Relaxed surfaces of Ho2Ni3Ir (R-3m)

Miller indices refer to the conventional cell with roughly a = 5.1 Å, c = 13.0 Å. A slab's termination, or an adsorbate's site, needn't be the most stable one. Unless it was free, the lattice is the bulk crystal's, which may come from another functional.

A (10-11) slab with CO added as an adsorbate (1 C, 8 Ho, 4 Ir, 12 Ni and 1 O atoms), relaxed in RPBE with the first 15 atoms held:
26
Lattice="5.1028 0 0 0 9.183 0 0 0 23.7112" pbc="T T F"
Ni 2.551 6.125 6.601
Ho 0 4.755 6.921
Ho 2.551 8.95 6.972
Ir 2.551 4.54 8.516
Ir 0 9.178 8.531
Ni 1.269 2.241 8.567
Ni 3.834 2.241 8.567
Ni 1.27 6.874 8.564
Ni 3.833 6.874 8.564
Ho 0 4.508 10.089
Ho 2.551 9.141 10.086
Ni 2.551 2.993 10.599
Ni 0 7.608 10.612
Ho 0 1.459 11.125
Ho 2.551 6.093 11.122
Ni 1.262 8.32 12.632
Ni 3.841 8.319 12.633
Ni 1.281 3.75 12.655
Ni 3.822 3.75 12.656
Ir 0 6.067 12.661
Ir 2.552 1.467 12.853
C 2.551 8.946 13.928
Ho 0.001 1.886 14.319
Ho 2.55 6.215 14.386
Ni 5.101 4.606 14.621
O 2.55 8.431 15.128

A (10-11) slab with CO added as an adsorbate (1 C, 8 Ho, 4 Ir, 12 Ni and 1 O atoms), relaxed in RPBE with the first 15 atoms held:
26
Lattice="5.1028 0 0 0 9.183 0 0 0 23.7112" pbc="T T F"
Ni 2.551 6.125 6.601
Ho 0 4.755 6.921
Ho 2.551 8.95 6.972
Ir 2.551 4.54 8.516
Ir 0 9.178 8.531
Ni 1.269 2.241 8.567
Ni 3.834 2.241 8.567
Ni 1.27 6.874 8.564
Ni 3.833 6.874 8.564
Ho 0 4.508 10.089
Ho 2.551 9.141 10.086
Ni 2.551 2.993 10.599
Ni 0 7.608 10.612
Ho 0 1.459 11.125
Ho 2.551 6.093 11.122
Ni 1.296 3.724 12.649
Ni 3.806 3.724 12.648
Ni 1.29 8.339 12.648
Ni 3.813 8.339 12.648
Ir 2.551 1.42 12.676
Ir 0 6.081 12.745
Ho 5.102 1.525 14.268
Ho 2.551 5.912 14.308
Ni 5.101 4.458 14.628
C 5.097 3.458 16.023
O 5.094 2.434 16.673

A (10-11) slab with CO added as an adsorbate (1 C, 8 Ho, 4 Ir, 12 Ni and 1 O atoms), relaxed in RPBE with the first 15 atoms held:
26
Lattice="5.1028 0 0 0 9.183 0 0 0 23.7112" pbc="T T F"
Ni 2.551 6.125 6.601
Ho 0 4.755 6.921
Ho 2.551 8.95 6.972
Ir 2.551 4.54 8.516
Ir 0 9.178 8.531
Ni 1.269 2.241 8.567
Ni 3.834 2.241 8.567
Ni 1.27 6.874 8.564
Ni 3.833 6.874 8.564
Ho 0 4.508 10.089
Ho 2.551 9.141 10.086
Ni 2.551 2.993 10.599
Ni 0 7.608 10.612
Ho 0 1.459 11.125
Ho 2.551 6.093 11.122
Ni 1.285 8.345 12.639
Ni 3.817 8.345 12.639
Ir 2.551 1.42 12.687
Ni 1.297 3.731 12.652
Ni 3.806 3.73 12.653
Ir 0 6.074 12.728
Ho 0 1.693 14.254
Ho 2.552 5.877 14.305
Ni 0.002 4.455 14.648
C 0.008 4.02 16.328
O 0.014 3.796 17.488

A (10-11) slab (8 Ho, 4 Ir and 12 Ni atoms), relaxed in RPBE with the first 15 atoms held:
24
Lattice="5.1028 0 0 0 9.183 0 0 0 23.7112" pbc="T T F"
Ni 2.551 6.125 6.601
Ho 0 4.755 6.921
Ho 2.551 8.95 6.972
Ir 2.551 4.54 8.516
Ir 0 9.178 8.531
Ni 1.269 2.241 8.567
Ni 3.834 2.241 8.567
Ni 1.27 6.874 8.564
Ni 3.833 6.874 8.564
Ho 0 4.508 10.089
Ho 2.551 9.141 10.086
Ni 2.551 2.993 10.599
Ni 0 7.608 10.612
Ho 0 1.459 11.125
Ho 2.551 6.093 11.122
Ni 1.282 3.728 12.646
Ni 3.821 3.728 12.646
Ni 1.283 8.356 12.646
Ni 3.82 8.356 12.646
Ir 2.551 1.421 12.684
Ir 0 6.061 12.697
Ho 0 1.66 14.24
Ho 2.551 5.846 14.29
Ni 0 4.472 14.611
